Relaxed structures: Sc2CoAl4Ge2

In Sc2CoAl4Ge2, one Ge atom in 8 was replaced by Si, Cu or In. All runs used one cell of 36 atoms, in which the atoms and the lattice relaxed.

Sc2CoAl4Ge2 (I4/mmm), relaxed in r2SCAN+rVV10:
{"group": "I4/mmm", "cell": {"a": 4.004, "c": 18.737}, "sites": [["Al", "8g", 0, 0.5, 0.0684], ["Co", "2a", 0, 0, 0], ["Ge", "4e", 0, 0, 0.3307], ["Sc", "4e", 0, 0, 0.1844]]}

Si substituting for Ge in Sc2CoAl4Ge2 (I4/mmm), 1 in 8, relaxed in r2SCAN:
36
Lattice="-8.0185 -0.0002 -0.0002 0.0002 8.0185 0.0002 2.0045 2.0045 -9.3798" pbc="T T T"
Al -4.009 2.004 -8.1
Al 0 2.006 -8.102
Al -6.014 4.009 -8.1
Al -2.005 4.012 -8.096
Al -4.006 6.014 -8.096
Al -0.003 6.012 -8.098
Al -6.012 8.018 -8.102
Al -2.006 8.015 -8.098
Ge -4.01 4.009 -6.207
Ge 0 4.009 -6.206
Ge -4.01 8.019 -6.206
Ge 0.001 8.019 -6.208
Sc -6.015 2.004 -5.924
Sc -2.005 2.004 -5.925
Sc -6.015 6.014 -5.925
Sc -2.005 6.014 -5.89
Sc -3.994 4.024 -3.455
Sc -0.014 4.024 -3.456
Sc -3.994 8.004 -3.456
Sc -0.014 8.004 -3.457
Ge -6.014 2.004 -3.174
Ge -2.005 2.005 -3.175
Ge -6.014 6.014 -3.175
Si -2.005 6.014 -3.136
Al -4.008 2.004 -1.286
Al -0.001 2.005 -1.287
Al -6.014 4.01 -1.286
Al -2.004 4.021 -1.289
Al -3.997 6.014 -1.289
Al -0.012 6.014 -1.291
Al -6.013 8.018 -1.287
Al -2.005 8.007 -1.291
Co -4.009 0 0
Co 0 0 -0.002
Co -4.009 4.009 -0.003
Co 0 4.009 0

Si substituting for Ge in Sc2CoAl4Ge2 (I4/mmm), 1 in 8, relaxed in PBEsol:
36
Lattice="-7.9717 -0.0003 0 0.0003 7.9717 0 1.993 1.993 -9.3626" pbc="T T T"
Al -3.986 1.993 -8.076
Al 0 1.994 -8.077
Al -5.979 3.986 -8.076
Al -1.993 3.989 -8.072
Al -3.983 5.979 -8.072
Al -0.003 5.978 -8.073
Al -5.977 7.971 -8.077
Al -1.994 7.969 -8.073
Ge -3.986 3.985 -6.18
Ge 0 3.985 -6.18
Ge -3.986 7.972 -6.18
Ge 0 7.972 -6.181
Sc -5.979 1.992 -5.907
Sc -1.993 1.992 -5.908
Sc -5.979 5.979 -5.908
Sc -1.993 5.979 -5.871
Sc -3.971 4.001 -3.455
Sc -0.014 4.001 -3.456
Sc -3.971 7.957 -3.456
Sc -0.014 7.957 -3.457
Ge -5.979 1.993 -3.184
Ge -1.993 1.993 -3.185
Ge -5.978 5.979 -3.185
Si -1.993 5.979 -3.146
Al -3.985 1.992 -1.293
Al -0.001 1.993 -1.294
Al -5.979 3.987 -1.293
Al -1.992 3.997 -1.296
Al -3.974 5.979 -1.296
Al -0.011 5.979 -1.297
Al -5.978 7.971 -1.294
Al -1.993 7.96 -1.297
Co -3.986 0 0
Co 0 0 -0.002
Co -3.986 3.986 -0.003
Co 0 3.986 0

Si substituting for Ge in Sc2CoAl4Ge2 (I4/mmm), 1 in 8, relaxed in r2SCAN+rVV10:
36
Lattice="-8.0001 -0.0002 -0.0001 0.0002 8.0001 0.0001 2 2 -9.3608" pbc="T T T"
Al -4 2 -8.082
Al 0 2.001 -8.084
Al -6 4 -8.082
Al -2 4.003 -8.079
Al -3.997 6 -8.079
Al -0.003 5.998 -8.08
Al -5.998 8 -8.084
Al -2.001 7.997 -8.08
Ge -4 3.999 -6.193
Ge 0 3.999 -6.192
Ge -4 8 -6.192
Ge 0.001 8 -6.194
Sc -6.001 1.999 -5.909
Sc -2 1.999 -5.91
Sc -6.001 6 -5.91
Sc -2 6 -5.876
Sc -3.986 4.014 -3.451
Sc -0.014 4.014 -3.452
Sc -3.986 7.986 -3.452
Sc -0.013 7.986 -3.452
Ge -6 2 -3.169
Ge -2 2 -3.17
Ge -6 6 -3.17
Si -2 6 -3.132
Al -3.999 1.999 -1.284
Al -0.001 2 -1.286
Al -6 4.001 -1.284
Al -1.999 4.012 -1.288
Al -3.988 6 -1.288
Al -0.011 6 -1.289
Al -6 7.999 -1.286
Al -2 7.988 -1.289
Co -4 0 0
Co 0 0 -0.002
Co -4 4 -0.003
Co 0 4 0

Si substituting for Ge in Sc2CoAl4Ge2 (I4/mmm), 1 in 8, relaxed in HSE06:
36
Lattice="-7.9897 -0.0002 0.0003 0.0002 7.9897 -0.0003 1.9978 1.9978 -9.4047" pbc="T T T"
Al -3.994 1.997 -8.13
Al 0 1.999 -8.131
Al -5.992 3.995 -8.13
Al -1.997 3.998 -8.125
Al -3.991 5.993 -8.125
Al -0.003 5.991 -8.127
Al -5.99 7.99 -8.131
Al -1.999 7.987 -8.127
Ge -3.995 3.994 -6.226
Ge 0.001 3.994 -6.225
Ge -3.995 7.991 -6.225
Ge 0.001 7.991 -6.227
Sc -5.992 1.997 -5.929
Sc -1.997 1.997 -5.931
Sc -5.992 5.993 -5.931
Sc -1.997 5.993 -5.894
Sc -3.978 4.011 -3.474
Sc -0.016 4.011 -3.475
Sc -3.978 7.973 -3.475
Sc -0.016 7.974 -3.476
Ge -5.992 1.997 -3.179
Ge -1.997 1.997 -3.181
Ge -5.992 5.992 -3.181
Si -1.997 5.992 -3.147
Al -3.994 1.997 -1.281
Al 0 1.998 -1.283
Al -5.993 3.995 -1.281
Al -1.997 4.006 -1.284
Al -3.984 5.993 -1.284
Al -0.011 5.992 -1.286
Al -5.992 7.989 -1.283
Al -1.997 7.979 -1.286
Co -3.995 0 0
Co 0 0 -0.003
Co -3.995 3.995 -0.003
Co 0 3.995 0

Cu substituting for Ge in Sc2CoAl4Ge2 (I4/mmm), 1 in 8, relaxed in r2SCAN:
36
Lattice="-8.0297 -0.0004 0.0007 0.0004 8.0297 -0.0007 2.0083 2.0083 -9.3598" pbc="T T T"
Co -6.016 2.013 -9.357
Co -2.012 6.017 -9.351
Co -2.013 2.014 -9.348
Co -6.015 6.017 -9.348
Al -4.016 2.014 -8.082
Al 0.002 2.012 -8.107
Al -6.016 4.014 -8.082
Al -2.012 4.021 -8.074
Al -4.009 6.018 -8.074
Al -0.003 6.019 -8.099
Al -6.017 8.032 -8.107
Al -2.01 8.026 -8.099
Ge -4.012 4.017 -6.194
Ge 0 4.017 -6.209
Ge -4.012 8.029 -6.209
Ge 0 8.029 -6.217
Sc -6.025 2.004 -5.924
Sc -2.002 2.005 -5.92
Sc -6.024 6.027 -5.92
Sc -2.003 6.027 -5.84
Sc -4.004 4.025 -3.432
Sc -0.012 4.026 -3.439
Sc -4.003 8.018 -3.439
Sc -0.011 8.018 -3.443
Ge -6.022 2.008 -3.157
Ge -2.008 2.008 -3.151
Ge -6.022 6.021 -3.151
Cu -2.008 6.022 -2.966
Al -3.999 2.007 -1.283
Al -0.016 2.008 -1.289
Al -6.023 4.03 -1.283
Al -2.007 4.07 -1.326
Al -3.959 6.023 -1.326
Al -0.055 6.021 -1.331
Al -6.021 8.013 -1.289
Al -2.008 7.974 -1.331

Cu substituting for Ge in Sc2CoAl4Ge2 (I4/mmm), 1 in 8, relaxed in PBEsol:
36
Lattice="-7.9801 -0.0006 0.0006 0.0006 7.9801 -0.0006 1.9959 1.9959 -9.3449" pbc="T T T"
Co -5.98 2 -9.343
Co -2 2.001 -9.336
Co -5.978 5.98 -9.336
Co -1.999 5.981 -9.34
Al -3.99 1.999 -8.057
Al 0.001 2 -8.081
Al -5.98 3.989 -8.057
Al -1.998 3.996 -8.05
Al -3.983 5.982 -8.05
Al -0.004 5.982 -8.075
Al -5.98 7.981 -8.081
Al -1.997 7.976 -8.075
Ge -3.987 3.993 -6.166
Ge -0.001 3.993 -6.182
Ge -3.986 7.979 -6.182
Ge -0.001 7.979 -6.189
Sc -5.989 1.991 -5.904
Sc -1.99 1.992 -5.899
Sc -5.987 5.99 -5.899
Sc -1.99 5.99 -5.809
Sc -0.003 7.976 -3.451
Sc -3.987 3.992 -3.439
Sc -0.004 3.993 -3.446
Sc -3.986 7.976 -3.446
Ge -5.984 1.995 -3.171
Ge -1.995 1.995 -3.165
Ge -5.984 5.984 -3.165
Cu -1.995 5.985 -2.971
Al -3.974 1.994 -1.293
Al -0.016 1.996 -1.297
Al -5.985 4.006 -1.293
Al -1.994 4.039 -1.336
Al -3.941 5.985 -1.336
Al -0.048 5.984 -1.34
Al -1.996 7.931 -1.34
Al -5.984 7.963 -1.297

Cu substituting for Ge in Sc2CoAl4Ge2 (I4/mmm), 1 in 8, relaxed in r2SCAN+rVV10:
36
Lattice="-8.0097 -0.0004 0.0007 0.0004 8.0097 -0.0007 2.0033 2.0033 -9.3416" pbc="T T T"
Co -6.001 2.008 -9.339
Co -2.008 2.009 -9.33
Co -6 6.002 -9.33
Co -2.007 6.002 -9.333
Al -4.005 2.008 -8.064
Al 0.002 2.007 -8.089
Al -6.001 4.004 -8.064
Al -2.006 4.011 -8.057
Al -3.999 6.003 -8.057
Al -0.004 6.004 -8.081
Al -6.002 8.011 -8.089
Al -2.005 8.006 -8.081
Ge -4.002 4.007 -6.18
Ge 0 4.007 -6.196
Ge -4.002 8.009 -6.196
Ge 0 8.009 -6.203
Sc -6.01 1.999 -5.908
Sc -1.997 2 -5.904
Sc -6.01 6.012 -5.904
Sc -1.998 6.012 -5.82
Sc -3.994 4.015 -3.43
Sc -0.011 4.016 -3.437
Sc -3.994 7.998 -3.437
Sc -0.011 7.998 -3.441
Ge -6.007 2.003 -3.153
Ge -2.003 2.003 -3.147
Ge -6.007 6.007 -3.147
Cu -2.003 6.007 -2.964
Al -3.989 2.002 -1.283
Al -0.016 2.003 -1.288
Al -6.008 4.02 -1.283
Al -2.002 4.059 -1.325
Al -3.95 6.008 -1.325
Al -0.054 6.006 -1.33
Al -6.006 7.993 -1.288
Al -2.003 7.955 -1.33

Cu substituting for Ge in Sc2CoAl4Ge2 (I4/mmm), 1 in 8, relaxed in HSE06:
36
Lattice="-8.0086 -0.0005 0.001 0.0005 8.0086 -0.001 2.0034 2.0034 -9.3853" pbc="T T T"
Co -5.999 2.009 -9.381
Co -2.008 2.01 -9.37
Co -5.998 6 -9.37
Co -2.007 6.001 -9.372
Al -4.006 2.008 -8.11
Al 0.004 2.007 -8.139
Al -6 4.002 -8.11
Al -2.006 4.009 -8.104
Al -3.999 6.002 -8.104
Al -0.002 6.004 -8.134
Al -6.001 8.012 -8.139
Al -2.004 8.007 -8.134
Ge -4.002 4.006 -6.211
Ge 0.001 4.007 -6.227
Ge -4.002 8.01 -6.227
Ge 0.001 8.01 -6.235
Sc -6.01 1.998 -5.932
Sc -1.996 1.999 -5.93
Sc -6.009 6.012 -5.93
Sc -1.996 6.012 -5.867
Sc -0.004 4.008 -3.45
Sc -4 8.004 -3.45
Sc -0.004 8.005 -3.456
Sc -4.001 4.007 -3.443
Ge -6.006 2.002 -3.163
Ge -2.002 2.002 -3.157
Ge -6.006 6.006 -3.157
Cu -2.002 6.006 -2.986
Al -3.988 2.001 -1.275
Al -0.016 2.003 -1.28
Al -6.007 4.02 -1.275
Al -2.001 4.056 -1.324
Al -3.952 6.007 -1.324
Al -0.052 6.005 -1.329
Al -6.005 7.992 -1.28
Al -2.003 7.957 -1.329

In substituting for Ge in Sc2CoAl4Ge2 (I4/mmm), 1 in 8, relaxed in r2SCAN:
36
Lattice="-8.0624 -0.0002 0.0004 0.0002 8.0624 -0.0004 2.0162 2.0162 -9.44" pbc="T T T"
Co -6.041 2.021 -9.429
Co -2.02 2.021 -9.427
Co -6.041 6.042 -9.427
Co -2.02 6.042 -9.415
Al 0.005 2.014 -8.154
Al 0.013 6.049 -8.166
Al -6.048 8.067 -8.154
Al -2.013 8.075 -8.166
Al -4.035 2.018 -8.138
Al -6.044 4.027 -8.138
Al -2.018 4.019 -8.149
Al -4.044 6.044 -8.149
Ge 0.002 4.03 -6.256
Ge -4.033 8.064 -6.256
Ge 0.003 8.065 -6.258
Ge -4.033 4.03 -6.245
Sc -2.013 6.049 -6.09
Sc -6.048 2.014 -5.961
Sc -2.014 2.014 -5.962
Sc -6.048 6.048 -5.962
Sc -4.089 3.974 -3.467
Sc 0.059 3.973 -3.469
Sc -4.089 8.121 -3.469
Sc 0.059 8.121 -3.469
In -2.015 6.048 -3.261
Ge -6.046 2.016 -3.18
Ge -2.015 2.015 -3.177
Ge -6.047 6.047 -3.177
Al -4.025 2.017 -1.268
Al -0.006 2.016 -1.265
Al -6.046 4.038 -1.268
Al -2.017 4.018 -1.293
Al -4.044 6.045 -1.293
Al 0.013 6.047 -1.289
Al -6.047 8.056 -1.265
Al -2.015 8.075 -1.289

In substituting for Ge in Sc2CoAl4Ge2 (I4/mmm), 1 in 8, relaxed in PBEsol:
36
Lattice="-8.0178 -0.0003 0.0009 0.0003 8.0178 -0.0009 2.0056 2.0056 -9.4142" pbc="T T T"
Co -6.007 2.01 -9.404
Co -2.008 2.01 -9.402
Co -6.008 6.01 -9.402
Co -2.008 6.009 -9.391
Al -4.012 2.008 -8.106
Al 0.005 2.004 -8.12
Al -6.01 4.006 -8.106
Al -2.006 3.997 -8.118
Al -4.02 6.012 -8.118
Al 0.013 6.016 -8.133
Al -6.013 8.023 -8.12
Al -2.001 8.031 -8.133
Ge -4.009 4.009 -6.21
Ge 0.002 4.008 -6.221
Ge -4.009 8.02 -6.221
Ge 0.003 8.02 -6.223
Sc -2.001 6.016 -6.072
Sc -6.013 2.005 -5.937
Sc -2.003 2.004 -5.939
Sc -6.013 6.015 -5.939
Sc -4.068 3.949 -3.463
Sc 0.06 3.949 -3.466
Sc -4.068 8.077 -3.466
Sc 0.06 8.078 -3.466
In -2.004 6.014 -3.27
Ge -6.013 2.004 -3.186
Ge -2.004 2.004 -3.185
Ge -6.014 6.014 -3.185
Al -4.002 2.005 -1.276
Al -0.007 2.004 -1.273
Al -6.012 4.015 -1.276
Al -2.006 3.996 -1.298
Al -4.022 6.012 -1.298
Al 0.013 6.014 -1.295
Al -6.013 8.01 -1.273
Al -2.004 8.03 -1.295

In substituting for Ge in Sc2CoAl4Ge2 (I4/mmm), 1 in 8, relaxed in r2SCAN+rVV10:
36
Lattice="-8.0436 -0.0002 0.0005 0.0002 8.0436 -0.0005 2.0115 2.0115 -9.4181" pbc="T T T"
Co -6.027 2.016 -9.408
Co -2.015 2.016 -9.405
Co -6.027 6.028 -9.405
Co -2.016 6.028 -9.394
Al -4.025 2.014 -8.117
Al 0.005 2.01 -8.133
Al -6.03 4.018 -8.117
Al -2.013 4.009 -8.129
Al -4.034 6.03 -8.129
Al 0.013 6.035 -8.145
Al -6.034 8.048 -8.133
Al -2.008 8.056 -8.145
Ge -4.023 4.02 -6.229
Ge 0.002 4.02 -6.239
Ge -4.023 8.046 -6.239
Ge 0.003 8.046 -6.241
Sc -2.008 6.035 -6.072
Sc -6.033 2.01 -5.944
Sc -2.009 2.01 -5.945
Sc -6.034 6.034 -5.945
Sc -4.078 3.965 -3.462
Sc 0.058 3.965 -3.464
Sc -4.079 8.101 -3.464
Sc 0.058 8.101 -3.464
In -2.01 6.033 -3.255
Ge -6.032 2.011 -3.174
Ge -2.01 2.011 -3.171
Ge -6.033 6.033 -3.171
Al -4.015 2.012 -1.267
Al -0.006 2.011 -1.264
Al -6.032 4.028 -1.267
Al -2.012 4.009 -1.291
Al -4.035 6.031 -1.291
Al 0.013 6.033 -1.288
Al -6.033 8.037 -1.264
Al -2.01 8.056 -1.288

In substituting for Ge in Sc2CoAl4Ge2 (I4/mmm), 1 in 8, relaxed in HSE06:
36
Lattice="-8.0356 -0.0002 0.0008 0.0002 8.0356 -0.0008 2.0098 2.0098 -9.4642" pbc="T T T"
Co -6.02 2.015 -9.452
Co -2.013 2.015 -9.45
Co -6.021 6.022 -9.45
Co -2.014 6.022 -9.439
Al -4.021 2.012 -8.166
Al 0.005 2.008 -8.183
Al -6.024 4.014 -8.166
Al -2.011 4.006 -8.179
Al -4.029 6.025 -8.179
Al 0.013 6.029 -8.196
Al -6.027 8.041 -8.183
Al -2.006 8.048 -8.196
Ge -4.018 4.017 -6.262
Ge 0.002 4.017 -6.274
Ge -4.019 8.038 -6.274
Ge 0.003 8.038 -6.277
Sc -2.005 6.03 -6.097
Sc -6.027 2.008 -5.967
Sc -2.007 2.008 -5.967
Sc -6.028 6.029 -5.967
Sc -4.077 3.958 -3.484
Sc 0.061 3.958 -3.486
Sc -4.078 8.096 -3.486
Sc 0.061 8.096 -3.486
In -2.008 6.027 -3.265
Ge -6.026 2.009 -3.187
Ge -2.009 2.009 -3.182
Ge -6.027 6.027 -3.182
Al -4.011 2.01 -1.264
Al -0.007 2.009 -1.26
Al -6.026 4.025 -1.264
Al -2.01 4.007 -1.29
Al -4.028 6.025 -1.29
Al 0.011 6.027 -1.286
Al -6.026 8.028 -1.26
Al -2.009 8.046 -1.286
